Relaxed point defects in Si2BAs (I-42d)

Each is one defect in a periodic cell, named by the atoms that it adds and removes. Nearby atoms may have rearranged, and its site needn't be the most stable one. Unless it was free, the lattice is the bulk crystal's, which may come from another functional.

One interstitial As atom (As13B12Si24, charge +1), loosely relaxed in r2SCAN:
49
Lattice="2.5423 -7.6268 -5.0217 2.5423 7.6268 -5.0217 7.6268 -2.5423 5.0217" pbc="T T T"
B 5.088 -2.567 -7.543
B 5.089 2.527 -7.533
Si 6.347 -1.579 -6.289
Si 3.819 1.573 -6.278
Si 3.868 -3.491 -6.249
B 7.631 -2.514 -5.053
As 5.115 -5.11 -5.012
B 2.581 -2.589 -5.025
As 5.087 -0.01 -5.029
B 2.558 2.513 -5.007
B 7.629 2.534 -5.02
B 2.555 7.57 -5.009
Si 8.145 -5.785 -4.111
Si 3.497 -6.371 -3.763
Si 6.685 -3.773 -3.774
Si 3.543 -1.327 -3.768
Si 8.601 -1.266 -3.792
Si 6.68 1.264 -3.79
Si 3.507 3.803 -3.77
Si 11.762 -3.823 -3.731
As 5.086 -7.618 -2.516
As 5.069 -2.591 -2.54
As 10.17 -2.55 -2.511
B 2.65 -0.113 -2.481
B 7.644 -0.003 -2.55
As 5.115 2.56 -2.543
B 7.567 -5.007 -2.425
Si 6.4 -1.041 -1.354
Si 6.335 4.241 -1.358
Si 3.818 -4.16 -1.252
Si 8.962 -4.179 -1.255
Si 1.295 -1.001 -1.259
Si 3.878 0.977 -1.283
Si 8.864 -9.296 -1.2
Si 6.347 -6.047 -1.236
Si 8.882 0.932 -1.237
As 7.624 2.733 -0.146
As 7.654 -7.632 -0.016
As 2.561 -2.562 -0.002
As 7.695 -2.614 -0.019
B 5.096 -0.041 -0.04
As 7.127 0.205 0.693
Si 6.064 -3.825 1.241
Si 9.234 -6.375 1.254
Si 9.372 -1.41 1.295
Si 4.116 -1.253 1.257
B 5.111 -2.504 2.446
As 7.641 -5.106 2.501
As 7.904 -0.282 2.807

One interstitial As atom (As13B12Si24, charge +3), loosely relaxed in r2SCAN:
49
Lattice="2.5423 -7.6268 -5.0217 2.5423 7.6268 -5.0217 7.6268 -2.5423 5.0217" pbc="T T T"
B 5.057 -2.57 -7.561
Si 6.329 -1.531 -6.437
Si 3.802 -3.48 -6.273
Si 3.748 1.697 -6.344
As 4.99 0.097 -5.1
As 5.064 -5.08 -5.043
B 2.544 -2.517 -5.024
B 7.661 -2.531 -5.022
As 5.071 5.097 -5.003
Si 3.489 -6.346 -3.776
Si 11.783 -3.822 -3.803
As 6.571 -1.311 -3.773
Si 8.934 -1.261 -3.781
Si 3.431 -1.24 -3.757
Si 6.639 1.394 -3.781
Si 3.487 3.821 -3.779
Si 6.644 -3.947 -3.718
As 5.111 -7.601 -2.551
B 2.54 -5.07 -2.539
B 7.657 -5.113 -2.478
As 10.237 -2.597 -2.467
B 2.531 0.015 -2.503
B 7.643 -0.011 -2.527
As 5.051 2.567 -2.482
As 4.971 -2.602 -2.388
Si 6.336 -6.031 -1.254
Si 1.266 -0.954 -1.251
Si 6.397 4.121 -1.286
Si 3.719 -4.195 -1.171
Si 8.887 -4.124 -1.231
Si 3.8 0.957 -1.246
Si 8.907 0.995 -1.235
Si 6.329 -0.987 -1.096
As 7.719 -7.562 -0.081
B 5.098 -5.055 0.001
As 7.654 -2.546 0.043
B 5.064 0.04 0.033
B 10.145 0.013 -0.006
As 7.602 2.551 0.002
Si 4.139 -1.273 1.249
Si 9.236 -6.314 1.258
Si 6.045 -3.796 1.271
Si 9.226 -1.252 1.268
Si 6.056 1.268 1.283
As 7.62 -5.078 2.504
B 5.097 -2.515 2.503
As 7.653 0.013 2.505
Si 6.398 -1.585 3.735
B 7.629 -2.534 5.014

One interstitial As atom (As13B12Si24, charge -1), loosely relaxed in r2SCAN:
49
Lattice="2.5423 -7.6268 -5.0217 2.5423 7.6268 -5.0217 7.6268 -2.5423 5.0217" pbc="T T T"
B 5.073 -0.015 -10.017
B 5.164 -2.532 -7.465
As 7.612 -0.004 -7.493
Si 3.492 1.91 -6.413
Si 3.883 -3.475 -6.272
Si 6.334 -1.555 -6.181
B 7.61 -2.599 -5.062
B 2.633 -2.493 -5.082
As 4.996 0.074 -5.113
As 5.083 -5.099 -4.982
B 7.582 2.577 -5.024
As 5.084 5.039 -4.966
B 2.671 2.446 -4.62
Si 6.615 1.253 -3.857
Si 8.566 -1.369 -3.828
Si 3.559 -1.244 -3.763
Si 3.46 -6.353 -3.719
Si 6.67 -3.821 -3.731
Si 11.813 -3.829 -3.696
Si 8.497 -6.395 -3.633
Si 3.651 3.784 -3.538
B 7.549 -0.055 -2.707
B 2.513 -5.02 -2.522
As 5.119 -2.506 -2.481
As 10.175 -2.493 -2.472
B 7.644 5.078 -2.493
B 7.584 -5.079 -2.421
B 2.581 -0.086 -2.408
As 5.212 2.459 -2.403
Si 9.279 0.718 -2.184
Si 3.799 -4.109 -1.265
Si 6.42 -0.881 -1.26
Si 6.361 4.129 -1.255
Si 8.9 -9.222 -1.22
Si 6.313 -6.024 -1.204
Si 8.92 -4.089 -1.235
Si 1.262 -1.014 -1.208
Si 3.831 0.933 -1.189
As 9.267 1.609 -0.158
As 7.629 -7.618 0.009
As 7.653 -2.464 -0.004
B 5.102 -0.014 0.051
As 7.346 2.761 0.358
Si 9.326 -6.301 1.136
Si 6.019 -3.725 1.174
Si 4.124 -1.289 1.287
Si 9.23 -1.348 1.44
As 7.742 -4.926 2.194
As 7.633 -0.003 2.58

One interstitial As atom (As13B12Si24, charge -3), loosely relaxed in r2SCAN:
49
Lattice="2.5423 -7.6268 -5.0217 2.5423 7.6268 -5.0217 7.6268 -2.5423 5.0217" pbc="T T T"
B 5.12 -2.583 -7.556
Si 3.884 1.576 -6.371
Si 6.378 -1.611 -6.288
Si 4.008 -3.404 -6.097
B 7.654 -2.551 -5.056
As 5.096 0.01 -5.053
B 2.642 2.519 -5.14
As 5.161 -5.078 -5.021
B 2.626 -2.478 -4.962
B 2.566 7.535 -4.987
As 10.106 -0.064 -4.94
Si 3.541 -6.368 -3.811
Si 11.779 -3.883 -3.757
Si 6.772 -3.848 -3.777
Si 6.704 1.269 -3.801
Si 3.513 3.807 -3.827
Si 8.514 -1.291 -3.715
Si 3.478 -1.171 -3.718
B 2.608 -5.09 -2.58
As 10.188 -2.597 -2.55
As 5.115 -2.509 -2.583
B 2.446 0.065 -2.564
As 5.096 2.556 -2.585
As 5.109 -7.632 -2.527
B 7.671 -5.147 -2.546
B 7.596 0.005 -2.508
As 9.831 -7.23 -1.59
Si 3.713 0.997 -1.384
Si 6.405 -6.062 -1.251
Si 8.993 -4.286 -1.321
Si 3.865 -4.113 -1.307
Si 1.259 -0.937 -1.291
Si 6.377 4.197 -1.342
Si 6.333 -0.933 -1.241
Si 8.881 0.923 -1.241
Si 8.879 -9.327 -1.141
As 7.709 -2.677 -0.204
B 4.912 0.033 -0.184
As 2.571 -2.53 -0.062
As 7.605 2.597 -0.099
B 5.118 -5.076 -0.04
Si 5.808 1.469 0.918
Si 9.328 -1.387 1.008
Si 9.245 -6.357 1.236
Si 6.102 -3.783 1.192
Si 4.164 -1.228 1.196
As 7.294 -0.342 1.291
B 5.127 -2.5 2.431
As 7.635 -5.095 2.492

One interstitial As atom (As13B12Si24, charge +2, atomic moments summing to 0.4 μB), loosely relaxed in r2SCAN:
49
Lattice="2.5423 -7.6268 -5.0217 2.5423 7.6268 -5.0217 7.6268 -2.5423 5.0217" pbc="T T T"
B 5.046 -2.554 -7.549
Si 6.351 -1.555 -6.416
Si 3.797 -3.478 -6.265
Si 3.745 1.682 -6.316
B 7.672 -2.588 -5.082
As 5.006 0.092 -5.083
As 5.062 -5.082 -5.033
As 5.055 5.09 -4.989
Si 3.481 -6.342 -3.768
Si 11.773 -3.819 -3.798
As 6.685 -1.361 -3.757
Si 8.954 -1.256 -3.78
Si 3.445 -1.235 -3.754
Si 6.645 1.377 -3.778
Si 3.466 3.826 -3.76
Si 6.659 -3.923 -3.727
As 5.099 -7.604 -2.537
B 2.52 -5.076 -2.529
B 7.645 -5.102 -2.48
As 10.234 -2.599 -2.468
B 2.53 0.019 -2.505
B 7.634 0.036 -2.504
As 5.044 2.564 -2.499
As 4.943 -2.607 -2.393
Si 6.33 -6.025 -1.255
Si 6.399 4.119 -1.321
Si 3.709 -4.185 -1.169
Si 8.881 -4.123 -1.236
Si 1.269 -0.95 -1.249
Si 3.798 0.961 -1.248
Si 8.918 0.994 -1.223
Si 6.32 -0.976 -1.117
As 7.724 -7.559 -0.087
B 5.089 -5.06 -0.003
B 10.166 -5.054 0.001
As 7.65 -2.542 0.031
B 5.054 0.04 0.032
B 10.144 0.017 0.002
As 7.599 2.554 -0.013
Si 9.239 -6.313 1.26
Si 6.051 -3.8 1.258
Si 4.13 -1.268 1.252
Si 9.224 -1.251 1.268
Si 6.044 1.279 1.276
As 7.623 -5.076 2.509
B 5.108 -2.516 2.487
As 7.646 0.019 2.5
Si 6.4 -1.587 3.727
B 7.627 -2.534 5.014

One interstitial As atom (As13B12Si24, charge -2, atomic moments summing to 0.3 μB), loosely relaxed in r2SCAN:
49
Lattice="2.5423 -7.6268 -5.0217 2.5423 7.6268 -5.0217 7.6268 -2.5423 5.0217" pbc="T T T"
B 5.124 -2.558 -7.573
Si 3.899 1.58 -6.374
Si 6.379 -1.591 -6.297
Si 3.979 -3.404 -6.159
B 7.645 -2.542 -5.053
B 2.662 2.525 -5.139
As 5.142 -5.072 -5.047
B 2.613 -2.487 -4.983
As 5.104 0.008 -5.047
B 2.567 7.57 -5.025
As 10.087 -0.05 -4.941
Si 3.538 -6.356 -3.827
Si 6.711 -3.803 -3.779
Si 11.781 -3.849 -3.784
Si 6.7 1.273 -3.791
Si 3.53 3.806 -3.821
Si 8.519 -1.285 -3.714
Si 3.496 -1.199 -3.729
B 2.608 -5.083 -2.588
B 7.631 -5.104 -2.567
As 10.192 -2.579 -2.553
As 5.111 -2.506 -2.553
B 2.495 0.04 -2.555
As 5.1 2.551 -2.558
As 5.101 -7.623 -2.535
B 7.601 0.005 -2.495
As 9.75 -7.161 -1.65
Si 3.74 0.991 -1.351
Si 6.382 -6.05 -1.261
Si 8.983 -4.267 -1.345
Si 3.853 -4.113 -1.304
Si 1.262 -0.94 -1.305
Si 6.375 4.174 -1.315
Si 8.86 -9.293 -1.167
Si 6.354 -0.936 -1.215
Si 8.897 0.922 -1.246
As 7.72 -2.7 -0.188
As 2.564 -2.528 -0.06
B 4.939 0.027 -0.132
As 7.62 2.573 -0.074
B 5.103 -5.077 -0.037
Si 9.389 -1.403 1.008
Si 5.888 1.396 1.017
Si 9.236 -6.353 1.233
Si 6.089 -3.794 1.196
Si 4.14 -1.243 1.207
As 7.327 -0.493 1.291
B 5.107 -2.517 2.444
As 7.631 -5.091 2.486

Si in place of one B atom (As12B11Si25, charge +1), loosely relaxed in r2SCAN:
48
Lattice="2.5423 -7.6268 -5.0217 2.5423 7.6268 -5.0217 7.6268 -2.5423 5.0217" pbc="T T T"
B 5.068 -2.592 -7.458
As 7.637 0.01 -7.469
B 5.057 2.626 -7.46
Si 3.786 -3.52 -6.217
Si 6.338 -1.576 -6.246
Si 3.807 1.609 -6.245
As 5.103 -5.065 -4.994
B 7.613 -2.52 -4.998
Si 12.687 -2.52 -5.008
As 5.092 0.023 -5.019
As 10.133 0.047 -4.995
B 7.606 2.566 -5.001
As 5.054 5.084 -5.002
Si 3.525 -1.257 -3.784
Si 6.67 -3.786 -3.74
Si 8.562 -1.25 -3.747
Si 6.659 1.295 -3.746
Si 3.464 3.812 -3.738
Si 3.61 -6.194 -3.582
Si 11.597 -3.951 -3.597
B 2.584 0.023 -2.56
B 7.529 5.102 -2.558
B 7.609 -5.071 -2.494
As 5.072 -2.525 -2.492
As 10.119 -2.516 -2.452
B 7.612 0.02 -2.496
As 10.123 2.535 -2.534
As 5.064 2.56 -2.493
Si 8.719 -9.067 -1.396
Si 1.389 -1.063 -1.405
Si 6.342 -6.002 -1.216
Si 3.806 -4.085 -1.201
Si 8.865 -4.119 -1.218
Si 6.339 -0.942 -1.245
Si 3.806 0.964 -1.249
Si 8.88 0.964 -1.233
Si 6.317 4.159 -1.246
B 10.153 -5.07 0.02
As 7.597 -2.53 0.018
B 5.059 0.008 0.001
B 10.146 0.011 0.015
As 7.567 2.54 -0.005
Si 4.067 -1.238 1.229
Si 9.201 -6.335 1.268
Si 6.002 -3.781 1.26
Si 9.193 -1.268 1.251
Si 5.999 1.287 1.256
As 7.616 0.036 2.489

B in place of one Si atom (As12B13Si23, charge -1), loosely relaxed in r2SCAN:
48
Lattice="2.5423 -7.6268 -5.0217 2.5423 7.6268 -5.0217 7.6268 -2.5423 5.0217" pbc="T T T"
B 5.084 -2.548 -7.526
Si 3.827 -3.526 -6.253
Si 6.366 -1.555 -6.308
Si 3.857 1.58 -6.324
B 7.611 -2.543 -5.037
As 5.081 -0.008 -5.022
B 2.573 2.542 -5.045
B 2.647 -7.5 -4.899
As 4.957 -5.178 -4.922
B 3.501 -6.359 -3.756
Si 6.622 -3.836 -3.798
Si 11.794 -3.77 -3.755
Si 3.492 -1.272 -3.76
Si 8.579 -1.277 -3.77
Si 6.659 1.273 -3.766
Si 3.509 3.824 -3.768
As 4.965 -7.538 -2.613
B 2.638 -5.216 -2.639
B 7.612 -5.077 -2.521
As 5.08 -2.543 -2.509
As 10.164 -2.545 -2.509
B 2.541 0.007 -2.509
B 7.629 0.005 -2.514
As 5.075 2.547 -2.494
Si 6.319 -6.059 -1.291
Si 3.804 -4.169 -1.297
Si 8.89 -4.13 -1.259
Si 6.353 -0.951 -1.256
Si 8.912 0.968 -1.259
Si 6.362 4.134 -1.252
Si 8.941 -9.205 -1.204
Si 1.27 -0.914 -1.209
Si 3.78 0.981 -1.219
As 7.611 -7.621 -0.015
B 5.08 -5.083 -0.002
B 10.162 -5.088 -0.005
As 2.558 -2.553 -0.021
As 7.627 -2.538 -0.001
B 5.085 0.01 -0.002
As 7.652 2.56 0.003
Si 9.24 -6.397 1.249
Si 9.224 -1.262 1.248
Si 6.04 -3.804 1.264
Si 4.1 -1.237 1.274
Si 6.046 1.284 1.258
As 7.649 -5.073 2.521
B 5.098 -2.518 2.531
As 7.631 0.007 2.51

B in place of one As atom (As11B13Si24, charge -2), relaxed in r2SCAN:
48
Lattice="2.5423 -7.6268 -5.0217 2.5423 7.6268 -5.0217 7.6268 -2.5423 5.0217" pbc="T T T"
B 5.093 -2.502 -7.508
As 7.607 -0.019 -7.51
B 5.082 2.507 -7.508
Si 3.817 -3.474 -6.28
Si 6.189 -1.393 -6.102
Si 3.985 1.405 -6.105
As 5.093 -5.074 -5.024
B 2.586 -2.508 -5.004
B 7.592 -2.505 -5.032
B 5.088 0.004 -5.031
B 2.572 2.519 -5.033
B 7.593 2.492 -5.029
As 5.085 5.069 -5.032
Si 3.701 -1.093 -3.94
Si 6.479 1.096 -3.947
Si 3.515 -6.354 -3.757
Si 6.676 -3.789 -3.757
Si 11.751 -3.809 -3.761
Si 8.583 -1.279 -3.749
Si 3.486 3.822 -3.737
B 2.585 -0.005 -2.553
B 7.59 0.005 -2.55
As 5.092 2.525 -2.552
B 7.636 -5.082 -2.515
As 5.074 -2.522 -2.538
As 10.198 -2.522 -2.486
As 10.172 2.528 -2.52
B 7.621 5.075 -2.52
Si 6.349 -6.049 -1.271
Si 3.826 -4.139 -1.277
Si 8.926 -4.13 -1.258
Si 1.304 -0.962 -1.291
Si 6.357 -0.973 -1.27
Si 8.902 0.925 -1.281
Si 3.818 0.974 -1.275
Si 6.313 4.134 -1.271
As 7.638 -7.623 0.005
As 7.62 -2.561 0.006
B 0.02 -0.005 -0.017
B 5.081 -0.002 -0.009
As 7.629 2.545 -0.023
Si 6.014 -3.858 1.249
Si 6.047 1.273 1.248
Si 9.253 -6.35 1.269
Si 4.11 -1.27 1.255
Si 9.229 -1.272 1.253
As 7.629 -0.001 2.509
Si 6.356 -1.588 3.763

As in place of one B atom (As13B11Si24, charge +2), loosely relaxed in r2SCAN:
48
Lattice="2.5423 -7.6268 -5.0217 2.5423 7.6268 -5.0217 7.6268 -2.5423 5.0217" pbc="T T T"
B 5.073 -2.586 -7.463
As 7.642 -0.005 -7.466
B 5.049 2.622 -7.465
Si 3.782 -3.513 -6.216
Si 6.33 -1.573 -6.235
Si 3.808 1.606 -6.239
As 5.107 -5.06 -5.007
B 7.608 -2.521 -4.998
As 12.686 -2.523 -5
As 5.087 0.027 -5.009
As 10.132 0.046 -4.987
B 7.605 2.562 -5.004
As 5.06 5.078 -4.99
Si 3.521 -1.258 -3.781
Si 6.668 -3.782 -3.733
Si 8.551 -1.252 -3.747
Si 6.66 1.296 -3.745
Si 3.461 3.805 -3.739
Si 11.553 -3.978 -3.562
Si 3.651 -6.164 -3.548
B 2.578 0.033 -2.551
B 7.536 5.088 -2.551
B 7.61 -5.069 -2.494
As 5.071 -2.521 -2.491
As 10.117 -2.506 -2.452
B 7.612 0.021 -2.497
As 10.113 2.531 -2.537
As 5.065 2.562 -2.497
Si 8.697 -9.032 -1.43
Si 1.416 -1.103 -1.437
Si 6.344 -5.998 -1.219
Si 3.811 -4.085 -1.207
Si 8.863 -4.12 -1.218
Si 6.342 -0.94 -1.247
Si 3.814 0.965 -1.249
Si 8.881 0.955 -1.234
Si 6.309 4.158 -1.243
B 10.151 -5.066 0.018
As 7.597 -2.531 0.014
B 5.065 0.01 0.001
B 10.146 0.011 0.014
As 7.567 2.536 -0.016
Si 6.006 -3.783 1.249
Si 9.192 -1.273 1.242
Si 4.082 -1.237 1.227
Si 9.206 -6.33 1.263
Si 5.995 1.292 1.257
As 7.625 0.04 2.484

Si in place of one As atom (As23B24Si49, charge -1), relaxed in r2SCAN:
96
Lattice="-7.6268 -7.6268 -5.0217 7.6268 -7.6268 -5.0217 5.0845 -5.0845 10.0435" pbc="T T T"
B 0.002 -15.25 -10.037
Si 0.959 -13.98 -8.779
B -0.003 -12.706 -7.536
Si 1.274 -11.768 -6.279
Si -1.232 -13.698 -6.241
Si 0.001 -15.252 -5.019
B -2.543 -12.708 -5.024
B 2.547 -12.71 -5.018
As 0.001 -10.176 -5.022
As 5.089 -10.165 -5.016
B -2.541 -7.628 -5.022
B 2.541 -7.628 -5.02
Si 3.487 -16.523 -3.764
Si 1.559 -14.021 -3.8
Si -1.591 -11.446 -3.761
Si 3.495 -11.443 -3.77
Si -3.502 -8.893 -3.764
Si 1.588 -8.904 -3.768
Si 6.676 -8.897 -3.757
Si -1.585 -6.355 -3.767
Si 3.504 -6.363 -3.763
B 2.548 -15.249 -2.503
As 0.01 -12.717 -2.516
As 5.086 -12.712 -2.509
B -2.544 -10.168 -2.51
B 2.541 -10.173 -2.509
B 7.633 -10.176 -2.512
As -5.089 -7.637 -2.503
As 0.003 -7.63 -2.511
As 5.092 -7.62 -2.503
B -2.541 -5.085 -2.51
B 2.546 -5.086 -2.511
Si 1.273 -16.212 -1.261
Si 3.817 -14.301 -1.254
Si -3.82 -11.119 -1.252
Si 1.264 -11.129 -1.257
Si 6.353 -11.114 -1.257
Si -1.274 -9.213 -1.254
Si 3.821 -9.219 -1.26
Si -3.821 -6.04 -1.26
Si 1.273 -6.043 -1.257
Si -1.271 -4.129 -1.255
Si 3.818 -4.132 -1.252
Si 8.86 -9.183 -1.219
As 2.545 -17.794 0.003
B 5.09 -15.247 0.002
As -2.539 -12.71 -0.006
As 2.541 -12.713 0.003
As 7.63 -12.705 0
B 0 -10.166 0.003
B 5.08 -10.172 0.005
As -2.546 -7.626 0.002
As 2.549 -7.626 -0.001
B 0.002 -5.088 -0.003
As 2.54 -2.542 -0.001
Si 6.07 -8.86 1.221
Si 4.139 -16.522 1.253
Si 0.955 -13.985 1.254
Si 6.045 -13.977 1.255
Si -0.956 -11.44 1.256
Si 4.133 -11.438 1.252
Si 9.217 -11.432 1.261
Si 0.959 -8.893 1.253
Si -0.957 -6.356 1.254
Si 4.141 -6.354 1.259
Si 0.951 -3.814 1.255
As 2.546 -15.256 2.51
As 7.628 -15.254 2.513
B 0 -12.712 2.512
B 5.086 -12.71 2.513
B 10.172 -12.709 2.514
As -2.541 -10.167 2.511
As 2.545 -10.167 2.512
As 7.62 -10.165 2.506
B 0.003 -7.624 2.512
B 5.08 -7.632 2.517
As 2.545 -5.084 2.509
Si -1.272 -13.665 3.771
Si 3.816 -13.669 3.767
Si 8.9 -13.667 3.767
Si 1.275 -11.755 3.764
Si 6.363 -11.753 3.763
Si 11.443 -11.754 3.771
Si -1.27 -8.58 3.766
Si 3.811 -8.576 3.769
Si 1.273 -6.665 3.767
Si 6.358 -6.673 3.76
As 0.002 -10.168 5.022
As 5.085 -10.168 5.022
B 2.54 -7.624 5.027
B 7.627 -7.63 5.02
B 2.543 -2.544 5.021
Si 1.588 -8.897 6.279
Si 6.674 -8.901 6.276
Si 3.5 -6.351 6.277
As 5.086 -7.627 7.534
